Relaxed structures from a DFT study of the fcc Rh(111) / 4 atomic planes of rock-salt TiN(001) / fcc Rh(111) junction

They can include metastable forms and reference structures, such as a clean host or a free molecule. Learned potentials proposed many of the starting structures, and made any amorphous part.

The stack (N44Rh156Ti44), relaxed in r2SCAN under constraints:
244
Lattice="9.6145 0 0 2.9341 10.3556 0 0 0 42" pbc="T T F"
Rh 4.054 0.24 6.5
Rh 6.641 0.887 6.5
Rh 9.228 1.534 6.5
Rh 2.2 2.181 6.5
Rh 4.787 2.829 6.5
Rh 7.374 3.476 6.5
Rh 9.961 4.123 6.5
Rh 2.934 4.77 6.5
Rh 5.521 5.418 6.5
Rh 8.108 6.065 6.5
Rh 10.695 6.712 6.5
Rh 3.667 7.359 6.5
Rh 6.254 8.006 6.5
Rh 8.841 8.654 6.5
Rh 11.428 9.301 6.5
Rh 4.401 9.948 6.5
Rh 8.124 0.451 8.698
Rh 1.096 1.098 8.698
Rh 3.683 1.745 8.698
Rh 6.27 2.392 8.698
Rh 8.857 3.04 8.698
Rh 1.83 3.687 8.698
Rh 4.417 4.334 8.698
Rh 7.004 4.981 8.698
Rh 9.591 5.628 8.698
Rh 2.563 6.276 8.698
Rh 5.15 6.923 8.698
Rh 7.737 7.57 8.698
Rh 10.324 8.217 8.698
Rh 3.297 8.865 8.698
Rh 5.884 9.512 8.698
Rh 8.471 10.159 8.698
Rh 5.167 1.302 10.837
Rh 7.757 1.96 10.831
Rh 10.347 2.616 10.834
Rh 3.317 3.266 10.844
Rh 2.579 0.645 10.85
Rh 5.907 3.913 10.864
Rh 8.492 4.56 10.893
Rh 11.074 5.196 10.906
Rh 4.051 5.839 10.9
Rh 6.642 6.485 10.909
Rh 9.221 7.131 10.921
Rh 11.804 7.771 10.896
Rh 4.775 8.414 10.884
Rh 7.359 9.054 10.874
Rh 9.945 9.693 10.864
Rh 12.536 10.346 10.854
Rh 4.065 0.21 13.015
Rh 6.655 0.868 12.964
Rh 9.242 1.527 12.952
Rh 2.209 2.181 12.97
Rh 4.79 2.832 12.992
Rh 7.384 3.472 13.036
Rh 9.98 4.099 13.111
Rh 2.956 4.727 13.134
Rh 5.548 5.383 13.144
Rh 10.703 6.702 13.125
Rh 3.667 7.349 13.1
Rh 6.245 8.001 13.1
Rh 8.819 8.632 13.134
Rh 11.418 9.264 13.091
Rh 4.403 9.911 13.06
Rh 8.136 6.044 13.17
Rh 8.134 0.475 15.129
Rh 1.101 1.105 15.103
Rh 3.702 1.74 15.108
Rh 6.281 2.37 15.129
Rh 8.858 2.975 15.23
Rh 2.594 6.295 15.267
Rh 5.144 6.957 15.257
Rh 8.486 10.216 15.252
Rh 1.853 3.594 15.418
Rh 7.671 7.612 15.399
Rh 5.873 9.582 15.431
Rh 4.471 4.316 15.466
Rh 7.098 4.961 15.473
Rh 9.707 5.603 15.452
Rh 10.253 8.249 15.483
Rh 3.259 8.879 15.48
Ti 0.879 0.898 17.482
Ti 3.827 1.888 17.495
Ti 6.739 2.822 17.483
Ti 9.611 3.77 17.527
Ti 2.847 4.75 17.546
Ti 5.692 5.656 17.55
Ti 7.676 9.368 17.548
Ti 10.533 10.322 17.492
N 5.737 0.913 17.642
N 1.876 2.838 17.562
N 4.755 3.771 17.583
N 7.621 4.704 17.612
N 10.51 5.64 17.619
Ti 8.62 6.567 17.573
Ti 11.587 7.498 17.573
Ti 4.833 8.4 17.571
N 9.656 8.44 17.615
N 2.911 9.372 17.593
N 5.789 10.305 17.561
N 8.607 1.866 17.659
N 6.751 7.508 17.654
N 3.831 6.576 17.753
N 0.926 0.924 19.647
N 3.806 1.866 19.645
Ti 5.734 0.919 19.685
Ti 8.611 1.871 19.686
Ti 1.885 2.808 19.68
N 6.689 2.809 19.669
Ti 4.77 3.744 19.694
N 9.574 3.75 19.67
N 2.85 4.689 19.684
Ti 7.643 4.689 19.703
N 5.743 5.628 19.698
Ti 10.526 5.632 19.729
Ti 3.823 6.567 19.748
N 8.636 6.571 19.698
Ti 6.746 7.513 19.731
N 11.53 7.513 19.704
Ti 9.634 8.447 19.708
N 4.814 8.456 19.692
Ti 2.895 9.398 19.705
N 7.704 9.394 19.675
Ti 5.782 10.342 19.681
N 10.587 10.332 19.673
Ti 0.929 0.932 21.76
N 5.735 0.923 21.841
Ti 3.815 1.857 21.759
N 8.616 1.861 21.842
N 1.888 2.802 21.828
Ti 6.699 2.809 21.799
N 4.774 3.741 21.838
Ti 9.568 3.746 21.795
Ti 2.857 4.678 21.808
Ti 5.74 5.616 21.83
N 10.549 5.631 21.838
Ti 8.63 6.569 21.833
N 6.719 7.513 21.839
Ti 11.525 7.519 21.835
Ti 4.804 8.465 21.801
N 2.89 9.4 21.828
Ti 7.718 9.399 21.793
N 5.78 10.341 21.827
Ti 10.579 10.327 21.8
N 7.659 4.689 21.868
N 3.825 6.573 21.883
N 9.617 8.446 21.885
N 0.933 0.93 23.834
N 3.815 1.857 23.826
N 6.693 2.801 23.85
N 4.82 8.471 23.849
N 7.715 9.404 23.846
N 10.586 10.333 23.85
N 9.566 3.735 23.855
N 2.852 4.678 23.859
N 5.713 5.617 23.867
Ti 10.563 5.561 23.931
N 8.593 6.56 23.95
N 11.561 7.519 23.927
Ti 6.694 7.572 23.916
Ti 2.911 9.46 23.934
Ti 2.859 0.022 23.976
Ti 5.748 0.927 23.955
Ti 8.622 1.865 23.951
Ti 1.892 2.753 23.958
Ti 4.76 3.701 23.983
Ti 7.647 4.682 24.047
Ti 3.82 6.578 24.021
Ti 9.629 8.434 24.074
Rh 7.707 0.006 25.863
Rh 0.923 0.81 25.86
Rh 3.88 1.846 25.856
Rh 6.75 2.803 25.869
Rh 9.605 3.592 25.883
Rh 2.678 4.447 25.875
Rh 5.361 5.424 25.87
Rh 7.774 6.672 25.944
Rh 2.479 7.961 25.92
Rh 5.172 8.563 25.857
Rh 7.836 9.509 25.865
Rh 10.237 6.28 26.206
Rh 2.185 0.067 28.05
Rh 12.137 9.794 28.015
Rh 4.751 0.723 28.075
Rh 7.334 1.389 28.081
Rh 9.928 2.036 28.09
Rh 2.905 2.69 28.095
Rh 5.482 3.328 28.061
Rh 8.076 3.953 28.056
Rh 10.694 4.585 28.126
Rh 3.687 5.272 28.113
Rh 4.311 7.829 28.139
Rh 6.915 8.468 28.077
Rh 9.526 9.142 28.052
Rh 6.265 5.919 28.163
Rh 8.803 6.561 28.292
Rh 11.387 7.201 28.272
Rh 0.692 0.521 30.289
Rh 3.273 1.167 30.287
Rh 5.856 1.815 30.284
Rh 8.442 2.457 30.295
Rh 1.417 3.096 30.306
Rh 4.005 3.754 30.303
Rh 6.592 4.394 30.297
Rh 9.183 5.034 30.335
Rh 2.167 5.69 30.344
Rh 4.753 6.35 30.326
Rh 2.885 8.308 30.337
Rh 5.461 8.941 30.309
Rh 8.054 9.586 30.297
Rh 10.647 10.233 30.288
Rh 7.32 7.013 30.356
Rh 9.908 7.669 30.369
Rh 6.23 0.312 32.484
Rh 8.817 0.959 32.484
Rh 1.789 1.606 32.484
Rh 4.376 2.253 32.484
Rh 6.963 2.901 32.484
Rh 9.551 3.548 32.484
Rh 2.523 4.195 32.484
Rh 5.11 4.842 32.484
Rh 7.697 5.489 32.484
Rh 10.284 6.137 32.484
Rh 3.256 6.784 32.484
Rh 5.843 7.431 32.484
Rh 8.431 8.078 32.484
Rh 11.018 8.726 32.484
Rh 3.99 9.373 32.484
Rh 6.577 10.02 32.484
Rh 2.16 0.101 34.681
Rh 4.747 0.748 34.681
Rh 7.334 1.395 34.681
Rh 9.921 2.042 34.681
Rh 2.894 2.69 34.681
Rh 5.481 3.337 34.681
Rh 8.068 3.984 34.681
Rh 10.655 4.631 34.681
Rh 3.627 5.278 34.681
Rh 6.214 5.926 34.681
Rh 8.801 6.573 34.681
Rh 11.388 7.22 34.681
Rh 4.361 7.867 34.681
Rh 6.948 8.515 34.681
Rh 9.535 9.162 34.681
Rh 12.122 9.809 34.681

The stack (N44Rh159Ti44), relaxed in r2SCAN under constraints:
247
Lattice="9.6145 0 0 2.9341 10.3556 0 0 0 42" pbc="T T F"
Rh 4.054 0.24 6.5
Rh 6.641 0.887 6.5
Rh 9.228 1.534 6.5
Rh 2.2 2.181 6.5
Rh 4.787 2.829 6.5
Rh 7.374 3.476 6.5
Rh 9.961 4.123 6.5
Rh 2.934 4.77 6.5
Rh 5.521 5.418 6.5
Rh 8.108 6.065 6.5
Rh 10.695 6.712 6.5
Rh 3.667 7.359 6.5
Rh 6.254 8.006 6.5
Rh 8.841 8.654 6.5
Rh 11.428 9.301 6.5
Rh 4.401 9.948 6.5
Rh 8.124 0.451 8.698
Rh 1.096 1.098 8.698
Rh 3.683 1.745 8.698
Rh 6.27 2.392 8.698
Rh 8.857 3.04 8.698
Rh 1.83 3.687 8.698
Rh 4.417 4.334 8.698
Rh 7.004 4.981 8.698
Rh 9.591 5.628 8.698
Rh 2.563 6.276 8.698
Rh 5.15 6.923 8.698
Rh 7.737 7.57 8.698
Rh 10.324 8.217 8.698
Rh 3.297 8.865 8.698
Rh 5.884 9.512 8.698
Rh 8.471 10.159 8.698
Rh 7.755 1.946 10.845
Rh 10.343 2.604 10.833
Rh 3.319 3.261 10.835
Rh 5.904 3.914 10.84
Rh 2.574 0.637 10.856
Rh 5.165 1.29 10.853
Rh 8.493 4.561 10.857
Rh 11.081 5.208 10.882
Rh 4.049 5.845 10.904
Rh 6.637 6.488 10.902
Rh 9.228 7.134 10.905
Rh 11.813 7.78 10.915
Rh 4.778 8.422 10.905
Rh 7.363 9.063 10.889
Rh 9.949 9.708 10.878
Rh 12.533 10.344 10.871
Rh 6.651 0.857 13.041
Rh 9.242 1.514 12.987
Rh 2.215 2.172 12.954
Rh 4.798 2.827 12.967
Rh 7.377 3.482 12.983
Rh 9.968 4.126 13.018
Rh 4.053 0.199 13.072
Rh 2.949 4.753 13.094
Rh 5.539 5.373 13.133
Rh 8.133 6.028 13.149
Rh 3.678 7.347 13.132
Rh 6.256 7.996 13.109
Rh 8.836 8.648 13.1
Rh 11.415 9.298 13.122
Rh 4.386 9.918 13.111
Rh 10.722 6.689 13.154
Rh 3.686 1.753 15.107
Rh 6.28 2.398 15.1
Rh 8.87 3.04 15.119
Rh 1.114 1.135 15.162
Rh 1.827 3.643 15.189
Rh 5.179 6.935 15.281
Rh 7.741 7.604 15.266
Rh 10.299 8.276 15.291
Rh 8.132 0.547 15.377
Rh 4.422 4.236 15.403
Rh 7.038 4.957 15.472
Rh 9.665 5.636 15.485
Rh 2.67 6.248 15.471
Rh 3.215 8.909 15.488
Rh 5.831 9.519 15.497
Rh 8.452 10.203 15.471
Ti 0.462 0.508 17.516
Ti 3.339 1.439 17.47
Ti 6.28 2.432 17.492
Ti 9.217 3.397 17.464
Ti 2.49 4.333 17.52
N 5.33 0.499 17.577
N 8.21 1.439 17.571
N 4.358 3.402 17.565
N 7.236 4.331 17.588
Ti 5.355 5.321 17.554
N 10.104 5.265 17.615
N 3.375 6.204 17.624
Ti 8.175 6.236 17.565
Ti 11.057 7.127 17.551
Ti 4.45 8.049 17.576
Ti 7.319 8.946 17.59
N 12.133 8.987 17.624
N 5.395 9.923 17.616
Ti 10.146 9.882 17.563
N 1.472 2.418 17.661
N 6.309 7.136 17.796
N 9.191 8.053 17.758
N 3.403 1.478 19.637
N 6.282 2.419 19.627
N 0.509 0.528 19.671
Ti 5.311 0.535 19.693
Ti 8.201 1.47 19.678
Ti 1.475 2.425 19.678
Ti 4.368 3.37 19.678
N 9.165 3.363 19.66
N 2.442 4.309 19.669
Ti 7.256 4.303 19.708
N 5.328 5.246 19.704
Ti 10.123 5.246 19.723
Ti 3.389 6.192 19.733
N 8.22 6.18 19.734
N 11.113 7.123 19.693
N 4.389 8.065 19.723
N 7.281 9.01 19.735
Ti 12.11 8.996 19.722
Ti 5.367 9.944 19.723
N 10.172 9.945 19.687
Ti 6.296 7.124 19.813
Ti 9.213 8.06 19.776
Ti 6.299 2.419 21.746
Ti 0.481 0.543 21.799
N 5.308 0.534 21.821
Ti 3.377 1.478 21.761
N 8.202 1.477 21.82
N 1.477 2.418 21.825
Ti 9.194 3.348 21.796
N 4.37 3.361 21.808
Ti 2.461 4.299 21.796
N 7.26 4.299 21.838
Ti 5.334 5.244 21.846
Ti 11.112 7.124 21.843
N 5.354 9.953 21.85
Ti 10.157 9.957 21.808
N 10.144 5.237 21.851
N 3.424 6.185 21.872
Ti 8.217 6.178 21.876
Ti 4.391 8.07 21.868
N 9.185 8.064 21.902
Ti 7.28 9.009 21.865
N 12.084 9.013 21.856
N 6.306 7.125 21.963
N 3.389 1.49 23.807
N 6.291 2.409 23.802
N 0.461 0.553 23.899
Ti 8.149 1.475 23.948
Ti 1.522 2.417 23.931
Ti 4.41 3.309 23.924
N 9.218 3.344 23.901
N 2.479 4.278 23.904
N 11.116 7.125 23.866
N 10.137 9.973 23.912
Ti 5.273 0.586 23.957
Ti 7.238 4.232 23.958
N 5.353 5.224 23.966
Ti 10.101 5.215 23.988
Ti 3.35 6.143 24.032
N 8.217 6.146 24.011
Ti 6.302 7.122 24.027
N 4.399 8.099 24.005
Ti 9.262 8.112 24.034
N 7.255 9.026 23.98
Ti 12.131 9.035 24.001
Ti 5.377 10.017 23.971
Rh 9.403 0.594 26.012
Rh 9.896 3.3 26.005
Rh 2.918 3.895 26.01
Rh 5.539 4.617 26.031
Rh 7.057 9.625 26.041
Rh 9.697 10.351 26.027
Rh 8.104 5.359 26.097
Rh 4.474 8.883 26.09
Rh 2.292 1.3 26.174
Rh 4.834 1.976 26.224
Rh 7.372 2.653 26.172
Rh 10.755 5.861 26.312
Rh 11.456 8.351 26.298
Rh 3.713 6.457 26.39
Rh 8.888 7.775 26.378
Rh 5.219 0.382 28.333
Rh 7.811 1.054 28.327
Rh 0.774 1.704 28.329
Rh 8.493 3.666 28.34
Rh 5.558 10.08 28.336
Rh 3.347 2.359 28.373
Rh 5.929 3.014 28.379
Rh 1.468 4.282 28.361
Rh 4.083 4.92 28.403
Rh 6.667 5.61 28.359
Rh 4.857 7.53 28.443
Rh 7.368 8.179 28.428
Rh 2.98 9.465 28.37
Rh 9.249 6.235 28.47
Rh 2.239 6.89 28.523
Rh 9.989 8.845 28.46
Rh 8.901 2.144 30.546
Rh 1.136 0.206 30.561
Rh 3.724 0.848 30.565
Rh 6.315 1.498 30.561
Rh 1.866 2.787 30.559
Rh 4.453 3.428 30.58
Rh 7.034 4.083 30.575
Rh 9.616 4.711 30.588
Rh 2.596 5.358 30.61
Rh 5.189 6.014 30.6
Rh 7.768 6.669 30.605
Rh 10.361 7.322 30.63
Rh 3.347 7.976 30.621
Rh 5.924 8.627 30.606
Rh 8.509 9.272 30.599
Rh 11.103 9.927 30.581
Rh 9.265 0.64 32.761
Rh 2.237 1.287 32.761
Rh 4.824 1.934 32.761
Rh 7.411 2.581 32.761
Rh 9.998 3.229 32.761
Rh 2.971 3.876 32.761
Rh 5.558 4.523 32.761
Rh 8.145 5.17 32.761
Rh 10.732 5.817 32.761
Rh 3.704 6.465 32.761
Rh 6.291 7.112 32.761
Rh 8.878 7.759 32.761
Rh 11.465 8.406 32.761
Rh 4.438 9.054 32.761
Rh 7.025 9.701 32.761
Rh 9.612 10.348 32.761
Rh 5.195 0.429 34.959
Rh 7.782 1.076 34.959
Rh 0.754 1.723 34.959
Rh 3.341 2.37 34.959
Rh 5.928 3.018 34.959
Rh 8.515 3.665 34.959
Rh 1.488 4.312 34.959
Rh 4.075 4.959 34.959
Rh 6.662 5.607 34.959
Rh 9.249 6.254 34.959
Rh 2.221 6.901 34.959
Rh 4.808 7.548 34.959
Rh 7.395 8.195 34.959
Rh 9.982 8.843 34.959
Rh 2.955 9.49 34.959
Rh 5.542 10.137 34.959

The stack (N44Rh157Ti44), relaxed in r2SCAN under constraints:
245
Lattice="9.6145 0 0 2.9341 10.3556 0 0 0 42" pbc="T T F"
Rh 4.054 0.24 6.5
Rh 6.641 0.887 6.5
Rh 9.228 1.534 6.5
Rh 2.2 2.181 6.5
Rh 4.787 2.829 6.5
Rh 7.374 3.476 6.5
Rh 9.961 4.123 6.5
Rh 2.934 4.77 6.5
Rh 5.521 5.418 6.5
Rh 8.108 6.065 6.5
Rh 10.695 6.712 6.5
Rh 3.667 7.359 6.5
Rh 6.254 8.006 6.5
Rh 8.841 8.654 6.5
Rh 11.428 9.301 6.5
Rh 4.401 9.948 6.5
Rh 8.124 0.451 8.698
Rh 1.096 1.098 8.698
Rh 3.683 1.745 8.698
Rh 6.27 2.392 8.698
Rh 8.857 3.04 8.698
Rh 1.83 3.687 8.698
Rh 4.417 4.334 8.698
Rh 7.004 4.981 8.698
Rh 9.591 5.628 8.698
Rh 2.563 6.276 8.698
Rh 5.15 6.923 8.698
Rh 7.737 7.57 8.698
Rh 10.324 8.217 8.698
Rh 3.297 8.865 8.698
Rh 5.884 9.512 8.698
Rh 8.471 10.159 8.698
Rh 5.167 1.304 10.84
Rh 7.757 1.961 10.832
Rh 10.347 2.616 10.836
Rh 3.317 3.268 10.847
Rh 2.579 0.646 10.852
Rh 5.907 3.915 10.866
Rh 8.492 4.56 10.892
Rh 11.075 5.196 10.909
Rh 4.05 5.84 10.904
Rh 6.64 6.486 10.909
Rh 9.224 7.13 10.918
Rh 11.805 7.772 10.899
Rh 4.775 8.415 10.885
Rh 7.359 9.057 10.869
Rh 9.945 9.695 10.864
Rh 12.536 10.348 10.854
Rh 4.063 0.212 13.015
Rh 6.656 0.87 12.968
Rh 9.243 1.527 12.956
Rh 2.21 2.182 12.975
Rh 4.791 2.834 12.996
Rh 7.383 3.475 13.038
Rh 9.979 4.101 13.118
Rh 2.954 4.728 13.144
Rh 10.706 6.702 13.134
Rh 3.668 7.351 13.105
Rh 6.244 8.004 13.096
Rh 8.826 8.637 13.109
Rh 11.418 9.268 13.094
Rh 4.401 9.913 13.061
Rh 5.546 5.383 13.152
Rh 8.135 6.041 13.16
Rh 8.132 0.477 15.14
Rh 1.102 1.105 15.111
Rh 3.702 1.739 15.118
Rh 6.281 2.369 15.135
Rh 8.853 2.98 15.229
Rh 2.596 6.3 15.282
Rh 5.154 6.963 15.263
Rh 7.703 7.622 15.321
Rh 8.48 10.212 15.255
Rh 1.842 3.593 15.428
Rh 5.873 9.569 15.444
Rh 4.463 4.318 15.478
Rh 7.089 4.978 15.484
Rh 9.704 5.609 15.474
Rh 10.253 8.258 15.48
Rh 3.256 8.882 15.486
Ti 0.811 0.888 17.478
Ti 3.764 1.878 17.488
Ti 6.674 2.827 17.49
Ti 9.554 3.765 17.538
Ti 7.618 9.352 17.54
Ti 10.465 10.319 17.507
N 1.821 2.834 17.577
N 4.7 3.765 17.599
Ti 2.804 4.746 17.559
N 7.565 4.7 17.616
N 10.452 5.637 17.62
Ti 5.644 5.662 17.561
Ti 8.539 6.574 17.569
Ti 11.531 7.504 17.581
Ti 4.788 8.394 17.586
N 9.594 8.438 17.616
N 2.856 9.37 17.609
N 5.732 10.301 17.587
N 5.671 0.91 17.663
N 8.548 1.863 17.673
N 6.671 7.503 17.723
N 3.774 6.575 17.765
N 0.869 0.919 19.667
Ti 5.671 0.916 19.697
N 3.745 1.861 19.669
Ti 8.553 1.86 19.696
Ti 1.825 2.803 19.69
N 6.629 2.804 19.68
Ti 4.709 3.744 19.716
N 9.52 3.746 19.677
N 2.791 4.686 19.694
Ti 7.591 4.685 19.725
N 5.684 5.624 19.711
Ti 10.475 5.629 19.718
N 8.579 6.569 19.693
N 11.469 7.51 19.707
N 4.749 8.456 19.72
Ti 9.561 8.453 19.727
Ti 2.839 9.396 19.724
N 7.638 9.396 19.698
Ti 5.721 10.335 19.705
N 10.527 10.332 19.683
Ti 3.768 6.566 19.765
Ti 6.676 7.515 19.762
Ti 0.864 0.93 21.797
Ti 3.753 1.857 21.808
N 1.833 2.803 21.845
Ti 6.642 2.789 21.804
N 4.722 3.743 21.846
Ti 9.532 3.734 21.793
Ti 2.798 4.685 21.819
Ti 5.686 5.623 21.829
Ti 8.576 6.555 21.813
Ti 11.471 7.503 21.831
Ti 4.743 8.455 21.845
N 9.542 8.453 21.838
Ti 7.627 9.409 21.847
Ti 10.514 10.343 21.809
N 5.668 0.921 21.874
N 8.56 1.859 21.864
N 7.607 4.675 21.855
N 10.493 5.618 21.864
N 3.775 6.57 21.904
N 6.663 7.514 21.875
N 2.822 9.398 21.854
N 5.71 10.334 21.863
N 3.746 1.879 23.846
N 0.872 0.932 23.876
N 6.645 2.794 23.878
N 9.541 3.728 23.864
N 2.802 4.69 23.889
N 5.689 5.617 23.904
N 8.587 6.542 23.909
N 11.451 7.497 23.87
Ti 9.576 8.436 23.93
N 4.718 8.458 23.95
N 7.629 9.425 23.947
N 10.515 10.339 23.908
Ti 5.684 0.942 24.023
Ti 8.573 1.875 24.002
Ti 1.846 2.817 23.983
Ti 4.727 3.749 23.954
Ti 7.616 4.63 23.964
Ti 10.481 5.589 24.011
Ti 3.778 6.572 24.037
Ti 6.697 7.457 23.974
Ti 2.8 9.436 23.961
Ti 5.677 10.337 24.004
Rh 8.018 0.113 25.943
Rh 1.074 1.015 25.916
Rh 3.713 2.244 25.872
Rh 6.663 2.652 25.914
Rh 9.591 3.578 25.902
Rh 2.91 4.814 25.937
Rh 11.283 7.291 25.895
Rh 5.722 5.318 25.954
Rh 8.477 6.037 25.972
Rh 4.061 8.502 25.975
Rh 7.29 10.208 25.976
Rh 6.513 7.842 26.319
Rh 9.088 8.556 26.327
Rh 2.837 0.638 28.084
Rh 5.412 1.292 28.076
Rh 8.026 1.904 28.104
Rh 0.992 2.561 28.146
Rh 4.302 5.807 28.149
Rh 3.554 3.269 28.176
Rh 6.156 3.853 28.188
Rh 8.762 4.507 28.194
Rh 1.72 5.166 28.196
Rh 2.508 7.755 28.228
Rh 3.162 10.309 28.164
Rh 6.93 6.364 28.283
Rh 9.538 7.059 28.289
Rh 10.204 9.703 28.31
Rh 5.037 8.421 28.359
Rh 7.604 9.066 28.37
Rh 8.389 0.42 30.419
Rh 1.355 1.061 30.39
Rh 3.946 1.708 30.368
Rh 6.541 2.342 30.384
Rh 9.128 2.988 30.387
Rh 2.093 3.64 30.392
Rh 4.679 4.288 30.4
Rh 7.265 4.91 30.422
Rh 9.856 5.567 30.425
Rh 2.831 6.227 30.403
Rh 5.416 6.867 30.435
Rh 10.61 8.173 30.446
Rh 8.734 10.137 30.448
Rh 8.011 7.509 30.453
Rh 3.567 8.842 30.453
Rh 6.14 9.496 30.463
Rh 4.32 0.195 32.591
Rh 6.907 0.842 32.591
Rh 9.494 1.489 32.591
Rh 2.466 2.137 32.591
Rh 5.053 2.784 32.591
Rh 7.64 3.431 32.591
Rh 10.227 4.078 32.591
Rh 3.2 4.725 32.591
Rh 5.787 5.373 32.591
Rh 8.374 6.02 32.591
Rh 10.961 6.667 32.591
Rh 3.933 7.314 32.591
Rh 6.52 7.962 32.591
Rh 9.107 8.609 32.591
Rh 11.694 9.256 32.591
Rh 4.667 9.903 32.591
Rh 2.837 0.631 34.788
Rh 5.424 1.278 34.788
Rh 8.011 1.926 34.788
Rh 0.984 2.573 34.788
Rh 3.571 3.22 34.788
Rh 6.158 3.867 34.788
Rh 8.745 4.514 34.788
Rh 1.717 5.162 34.788
Rh 4.304 5.809 34.788
Rh 6.891 6.456 34.788
Rh 9.478 7.103 34.788
Rh 2.451 7.751 34.788
Rh 5.038 8.398 34.788
Rh 7.625 9.045 34.788
Rh 10.212 9.692 34.788
Rh 3.184 10.339 34.788

One of the parted halves (N44Rh80Ti44), relaxed in r2SCAN with the first 32 atoms held:
168
Lattice="9.6145 0 0 2.9341 10.3556 0 0 0 42" pbc="T T F"
Rh 4.054 0.24 6.5
Rh 6.641 0.887 6.5
Rh 9.228 1.534 6.5
Rh 2.2 2.181 6.5
Rh 4.787 2.829 6.5
Rh 7.374 3.476 6.5
Rh 9.961 4.123 6.5
Rh 2.934 4.77 6.5
Rh 5.521 5.418 6.5
Rh 8.108 6.065 6.5
Rh 10.695 6.712 6.5
Rh 3.667 7.359 6.5
Rh 6.254 8.006 6.5
Rh 8.841 8.654 6.5
Rh 11.428 9.301 6.5
Rh 4.401 9.948 6.5
Rh 8.124 0.451 8.698
Rh 1.096 1.098 8.698
Rh 3.683 1.745 8.698
Rh 6.27 2.392 8.698
Rh 8.857 3.04 8.698
Rh 1.83 3.687 8.698
Rh 4.417 4.334 8.698
Rh 7.004 4.981 8.698
Rh 9.591 5.628 8.698
Rh 2.563 6.276 8.698
Rh 5.15 6.923 8.698
Rh 7.737 7.57 8.698
Rh 10.324 8.217 8.698
Rh 3.297 8.865 8.698
Rh 5.884 9.512 8.698
Rh 8.471 10.159 8.698
Rh 9.607 0.011 10.84
Rh 2.583 0.668 10.834
Rh 5.173 1.321 10.837
Rh 7.758 1.974 10.848
Rh 10.347 2.621 10.866
Rh 3.319 3.264 10.889
Rh 5.903 3.9 10.91
Rh 8.491 4.544 10.908
Rh 11.079 5.189 10.91
Rh 4.051 5.833 10.911
Rh 6.632 6.476 10.896
Rh 9.216 7.119 10.883
Rh 11.801 7.762 10.863
Rh 4.774 8.403 10.858
Rh 7.362 9.052 10.854
Rh 9.952 9.707 10.852
Rh 4.071 0.23 12.96
Rh 6.654 0.884 12.978
Rh 9.236 1.537 13.002
Rh 2.21 2.18 13.039
Rh 11.437 9.272 13.011
Rh 4.419 9.931 12.969
Rh 4.806 2.806 13.114
Rh 7.394 3.43 13.147
Rh 5.532 5.404 13.128
Rh 8.109 6.057 13.109
Rh 10.686 6.709 13.096
Rh 3.66 7.343 13.075
Rh 6.245 7.973 13.092
Rh 8.842 8.618 13.06
Rh 9.985 4.086 13.161
Rh 2.961 4.74 13.155
Rh 8.149 0.437 15.132
Rh 1.11 1.069 15.149
Rh 8.48 10.164 15.12
Rh 3.682 1.694 15.225
Rh 3.303 8.897 15.234
Rh 5.89 9.538 15.153
Rh 7.033 5.006 15.284
Rh 9.599 5.67 15.268
Rh 2.557 6.33 15.274
Rh 6.281 2.303 15.433
Rh 8.899 3.026 15.499
Rh 1.908 3.697 15.51
Rh 4.525 4.32 15.49
Rh 5.086 6.966 15.467
Rh 7.695 7.583 15.502
Rh 10.318 8.257 15.463
Ti 8.124 9.94 17.447
Ti 8.148 0.582 17.458
Ti 1.449 1.533 17.478
Ti 4.337 2.472 17.519
Ti 7.208 3.456 17.547
Ti 3.307 5.285 17.543
Ti 2.408 8.05 17.522
Ti 5.235 9.024 17.482
N 6.212 1.54 17.611
N 9.097 2.472 17.628
N 2.347 3.407 17.646
N 5.228 4.342 17.647
Ti 10.043 4.373 17.56
Ti 6.314 6.205 17.568
Ti 9.193 7.094 17.585
N 7.253 8.071 17.638
N 10.127 9.003 17.612
N 3.325 0.564 17.721
N 4.369 7.144 17.653
N 3.386 9.972 17.715
N 8.169 5.277 17.803
N 11.06 6.205 17.802
Ti 3.334 0.564 19.728
N 8.139 0.566 19.677
N 1.411 1.512 19.692
Ti 6.219 1.505 19.731
N 4.301 2.452 19.683
N 7.185 3.388 19.695
N 10.08 4.325 19.723
N 3.36 5.273 19.704
N 6.249 6.217 19.706
N 9.145 7.162 19.723
N 2.419 8.1 19.701
N 5.304 9.036 19.69
Ti 10.117 9.044 19.741
Ti 3.385 9.983 19.732
N 8.196 9.978 19.675
Ti 9.104 2.444 19.757
Ti 2.369 3.387 19.762
Ti 5.25 4.331 19.76
Ti 8.163 5.271 19.803
Ti 11.072 6.215 19.797
Ti 4.35 7.161 19.757
Ti 7.231 8.106 19.757
Ti 8.141 0.565 21.829
Ti 1.414 1.506 21.84
N 6.223 1.505 21.838
Ti 4.303 2.446 21.831
N 9.112 2.445 21.85
Ti 7.191 3.388 21.839
Ti 3.358 5.275 21.85
Ti 6.246 6.217 21.846
Ti 2.418 8.1 21.848
Ti 5.303 9.04 21.841
N 10.11 9.042 21.845
Ti 8.191 9.981 21.83
N 3.336 0.565 21.862
N 2.389 3.388 21.854
N 5.278 4.331 21.853
Ti 10.084 4.328 21.857
N 8.166 5.273 21.894
N 11.056 6.215 21.894
N 4.328 7.158 21.857
Ti 9.14 7.16 21.855
N 7.219 8.101 21.851
N 3.382 9.982 21.863
Ti 3.337 0.565 23.841
Ti 6.222 1.506 23.825
Ti 9.111 2.444 23.834
Ti 2.387 3.385 23.837
Ti 5.275 4.329 23.835
Ti 4.332 7.158 23.841
Ti 7.221 8.104 23.836
Ti 10.108 9.045 23.833
Ti 3.383 9.982 23.844
Ti 8.164 5.272 23.861
Ti 11.056 6.216 23.863
N 8.142 0.566 24
N 1.417 1.506 24.006
N 4.305 2.447 23.998
N 7.19 3.387 24.005
N 10.083 4.329 24.021
N 3.361 5.272 24.013
N 6.247 6.215 24.01
N 9.138 7.159 24.017
N 2.414 8.1 24.011
N 5.301 9.04 24.006
N 8.189 9.982 24
